Relaxed structures from a DFT study of Ga on Zr's site next to N on O's site in ZrO2 (P21/c); at a 3-fold site of O

They can include metastable forms, forms that only their symmetry keeps from distorting, and reference structures, such as a clean host or a free molecule. Many lattices were held, and may come from another functional. Learned potentials proposed many of the starting structures, and made any amorphous part.

A supercell with the defect (1 Ga, 1 N, 47 O and 23 Zr atoms, charge +2), relaxed in HSE06:
72
Lattice="-6.0151 5.2249 5.2704 -6.0151 -5.2249 5.2704 3.43 0 10.5114" pbc="T T T"
N -2.901 -0.541 3.348
Ga -1.125 -0.06 3.826
O -3.189 -1.54 4.283
Zr -4.769 2.531 4.25
O -0.994 1.29 5.143
O -5.831 -1.284 5.39
O -0.643 -1.259 5.353
O -5.762 3.927 5.386
O -3.855 1.606 5.902
O -3.868 -3.46 5.965
Zr -2.186 2.803 6.33
Zr -2.155 -2.38 6.353
Zr -5.093 0.187 6.771
Zr 0.058 0.235 6.81
O -3.399 -0.939 7.093
O -6.619 -3.876 7.799
O -6.662 1.325 7.792
O -1.521 1.351 7.759
O -6.214 -1.326 8.022
O -1.06 -1.332 8.006
O -6.181 3.906 7.981
O -4.303 -4.295 8.642
O -4.294 0.952 8.603
O -9.519 0.887 8.695
O 0.8 0.929 8.684
Zr -7.794 -0.212 8.994
Zr -2.625 -0.209 8.96
Zr 2.468 -0.215 8.993
Zr -5.488 -2.77 9.425
Zr -5.508 2.375 9.415
O -8.958 -1.818 9.654
O -3.836 -1.652 9.76
O -3.832 3.554 9.773
O -7.099 1.302 10.389
O -1.965 1.261 10.417
O -6.675 -1.256 10.65
O -1.506 -1.279 10.63
O -4.736 -3.524 11.308
O -4.729 1.674 11.276
O 0.388 1.62 11.425
Zr -3.086 -2.392 11.63
Zr -3.06 2.841 11.629
Zr -0.88 0.144 11.996
Zr -11.05 0.265 12.042
Zr -5.97 0.23 12.051
O -9.396 -0.921 12.33
O -4.286 -0.9 12.398
O -4.315 4.262 12.423
O 0.674 -1.132 12.573
O -2.417 -3.898 13.023
O -7.524 1.369 13.014
O -2.146 1.333 13.148
O -2.003 -1.364 13.262
O -7.074 -1.339 13.301
O -1.976 3.909 13.277
O -5.156 0.97 13.918
Zr -8.631 -0.22 14.259
Zr -3.531 -0.244 14.284
Zr -1.36 -2.88 14.627
Zr -6.426 -2.823 14.709
Zr -6.394 2.396 14.699
O -4.727 -1.726 15.04
O -4.743 3.606 15.152
O -2.833 -3.985 15.682
O -7.947 1.266 15.654
O -2.853 1.291 15.699
O -7.511 -1.292 15.933
O -5.615 1.682 16.57
Zr -3.945 -2.4 16.922
Zr -3.899 2.762 16.921
Zr -6.834 0.217 17.315
O -5.127 -0.901 17.63

A supercell with the defect (1 Ga, 1 N, 47 O and 23 Zr atoms, charge +2), relaxed in PBEsol:
72
Lattice="-6.0151 5.2249 5.2704 -6.0151 -5.2249 5.2704 3.43 0 10.5114" pbc="T T T"
N -2.905 -0.535 3.353
Ga -1.12 -0.061 3.826
Zr -4.767 2.522 4.248
O -3.192 -1.543 4.288
O -1.004 1.29 5.155
O -5.825 -1.286 5.386
O -0.632 -1.258 5.35
O -5.753 3.931 5.379
O -3.859 1.619 5.921
O -3.873 -3.45 5.975
Zr -2.177 2.807 6.336
Zr -2.147 -2.372 6.355
Zr -5.102 0.189 6.769
Zr 0.056 0.237 6.81
O -3.394 -0.926 7.08
O -6.622 -3.874 7.801
O -6.671 1.324 7.795
O -1.528 1.351 7.767
O -6.209 -1.328 8.018
O -1.049 -1.336 8
O -6.177 3.899 7.971
O -4.304 0.934 8.619
O -4.31 -4.312 8.658
O -9.526 0.878 8.709
O 0.796 0.915 8.698
Zr -7.792 -0.216 8.996
Zr -2.619 -0.215 8.96
Zr 2.478 -0.22 8.991
Zr -5.493 -2.777 9.425
Zr -5.515 2.369 9.411
O -8.947 -1.836 9.638
O -3.826 -1.671 9.743
O -3.824 3.537 9.756
O -7.111 1.301 10.392
O -1.98 1.259 10.421
O -6.666 -1.253 10.643
O -1.498 -1.277 10.62
O -4.744 -3.509 11.323
O -4.741 1.691 11.29
O 0.377 1.634 11.433
Zr -3.079 -2.387 11.628
Zr -3.053 2.841 11.631
Zr -5.979 0.236 12.048
Zr -0.89 0.152 11.997
Zr -11.05 0.27 12.039
O -9.388 -0.911 12.317
O -4.277 -0.885 12.381
O -4.305 4.275 12.407
O 0.678 -1.121 12.556
O -2.43 -3.899 13.025
O -7.535 1.37 13.022
O -2.171 1.336 13.149
O -1.991 -1.365 13.258
O -7.064 -1.343 13.293
O -1.963 3.907 13.27
O -5.167 0.953 13.933
Zr -8.623 -0.228 14.262
Zr -3.529 -0.249 14.282
Zr -1.371 -2.885 14.628
Zr -6.433 -2.831 14.709
Zr -6.399 2.391 14.699
O -4.722 -1.739 15.027
O -4.734 3.59 15.136
O -2.845 -3.987 15.688
O -7.956 1.266 15.661
O -2.857 1.284 15.7
O -7.503 -1.289 15.927
O -5.621 1.696 16.584
Zr -3.941 -2.396 16.926
Zr -3.889 2.768 16.918
Zr -6.84 0.222 17.314
O -5.123 -0.887 17.617

A supercell with the defect (1 Ga, 1 N, 47 O and 23 Zr atoms, charge +2), relaxed in RPBE:
72
Lattice="-6.0151 5.2249 5.2704 -6.0151 -5.2249 5.2704 3.43 0 10.5114" pbc="T T T"
N -2.923 -0.503 3.365
Ga -1.122 -0.061 3.825
Zr -4.751 2.509 4.234
O -3.184 -1.542 4.289
O -1.014 1.288 5.162
O -0.619 -1.263 5.35
O -5.814 -1.288 5.384
O -5.734 3.927 5.371
O -3.856 1.611 5.921
O -3.885 -3.44 5.995
Zr -2.175 2.796 6.331
Zr -2.149 -2.374 6.356
Zr -5.105 0.184 6.77
Zr 0.057 0.233 6.811
O -3.387 -0.918 7.069
O -6.638 -3.872 7.798
O -6.685 1.324 7.799
O -1.541 1.352 7.77
O -6.197 -1.329 8.015
O -1.038 -1.34 7.998
O -6.166 3.894 7.966
O -4.312 0.925 8.633
O -4.327 -4.331 8.676
O -9.542 0.856 8.74
O 0.78 0.893 8.724
Zr -7.795 -0.215 8.997
Zr -2.619 -0.213 8.962
Zr 2.481 -0.224 8.993
Zr -5.497 -2.773 9.422
Zr -5.519 2.371 9.41
O -8.916 -1.887 9.586
O -3.817 -1.687 9.724
O -3.815 3.522 9.735
O -7.129 1.3 10.393
O -1.995 1.26 10.422
O -6.657 -1.252 10.639
O -1.488 -1.275 10.616
O -4.758 -3.494 11.348
O -4.753 1.703 11.309
O 0.359 1.657 11.463
Zr -3.079 -2.39 11.63
Zr -3.052 2.835 11.631
Zr -5.982 0.231 12.048
Zr -0.894 0.154 11.995
Zr -11.054 0.265 12.033
O -9.378 -0.902 12.284
O -4.263 -0.864 12.358
O -4.295 4.284 12.39
O 0.695 -1.085 12.542
O -2.444 -3.9 13.03
O -7.553 1.367 13.026
O -2.187 1.33 13.151
O -1.984 -1.369 13.255
O -7.052 -1.344 13.287
O -1.947 3.899 13.263
O -5.179 0.941 13.954
Zr -8.626 -0.226 14.259
Zr -3.528 -0.244 14.283
Zr -1.375 -2.881 14.633
Zr -6.434 -2.826 14.705
Zr -6.405 2.392 14.699
O -4.71 -1.757 15.002
O -4.728 3.579 15.124
O -2.861 -3.99 15.692
O -7.974 1.263 15.664
O -2.866 1.28 15.702
O -7.492 -1.286 15.922
O -5.64 1.717 16.611
Zr -3.947 -2.398 16.927
Zr -3.892 2.769 16.919
Zr -6.844 0.218 17.314
O -5.106 -0.858 17.586

A supercell with the defect (1 Ga, 1 N, 47 O and 23 Zr atoms, charge +2), relaxed in r2SCAN:
72
Lattice="-6.0151 5.2249 5.2704 -6.0151 -5.2249 5.2704 3.43 0 10.5114" pbc="T T T"
N -2.907 -0.517 3.368
Ga -1.118 -0.06 3.827
Zr -4.76 2.519 4.238
O -3.183 -1.54 4.299
O -1.003 1.288 5.148
O -0.633 -1.257 5.344
O -5.821 -1.288 5.387
O -5.748 3.925 5.378
O -3.853 1.604 5.907
O -3.875 -3.455 5.978
Zr -2.179 2.795 6.331
Zr -2.154 -2.377 6.352
Zr -5.099 0.183 6.767
Zr 0.058 0.23 6.807
O -3.397 -0.933 7.085
O -6.631 -3.883 7.802
O -6.672 1.325 7.794
O -1.53 1.349 7.762
O -6.206 -1.329 8.019
O -1.049 -1.334 8
O -6.178 3.905 7.977
O -4.3 0.944 8.614
O -4.312 -4.31 8.656
O -9.528 0.876 8.715
O 0.793 0.915 8.7
Zr -7.794 -0.21 8.997
Zr -2.622 -0.209 8.963
Zr 2.475 -0.217 8.994
Zr -5.492 -2.771 9.421
Zr -5.514 2.376 9.409
O -8.94 -1.846 9.624
O -3.828 -1.666 9.745
O -3.826 3.542 9.756
O -7.113 1.302 10.389
O -1.979 1.261 10.419
O -6.665 -1.256 10.644
O -1.496 -1.279 10.624
O -4.744 -3.514 11.325
O -4.739 1.685 11.287
O 0.375 1.636 11.444
Zr -3.081 -2.394 11.631
Zr -3.055 2.834 11.63
Zr -0.886 0.144 11.997
Zr -5.976 0.229 12.047
Zr -11.052 0.26 12.036
O -9.389 -0.918 12.309
O -4.276 -0.886 12.38
O -4.308 4.267 12.41
O 0.683 -1.116 12.568
O -2.43 -3.901 13.027
O -7.538 1.366 13.018
O -2.171 1.328 13.146
O -1.99 -1.366 13.26
O -7.062 -1.341 13.294
O -1.961 3.905 13.27
O -5.164 0.96 13.933
Zr -8.627 -0.22 14.26
Zr -3.529 -0.242 14.285
Zr -1.366 -2.879 14.63
Zr -6.429 -2.822 14.704
Zr -6.399 2.398 14.696
O -4.72 -1.739 15.025
O -4.74 3.601 15.144
O -2.846 -3.986 15.687
O -7.96 1.267 15.658
O -2.86 1.286 15.699
O -7.502 -1.29 15.927
O -5.625 1.698 16.587
Zr -3.945 -2.403 16.928
Zr -3.896 2.766 16.922
Zr -6.837 0.215 17.313
O -5.116 -0.881 17.609
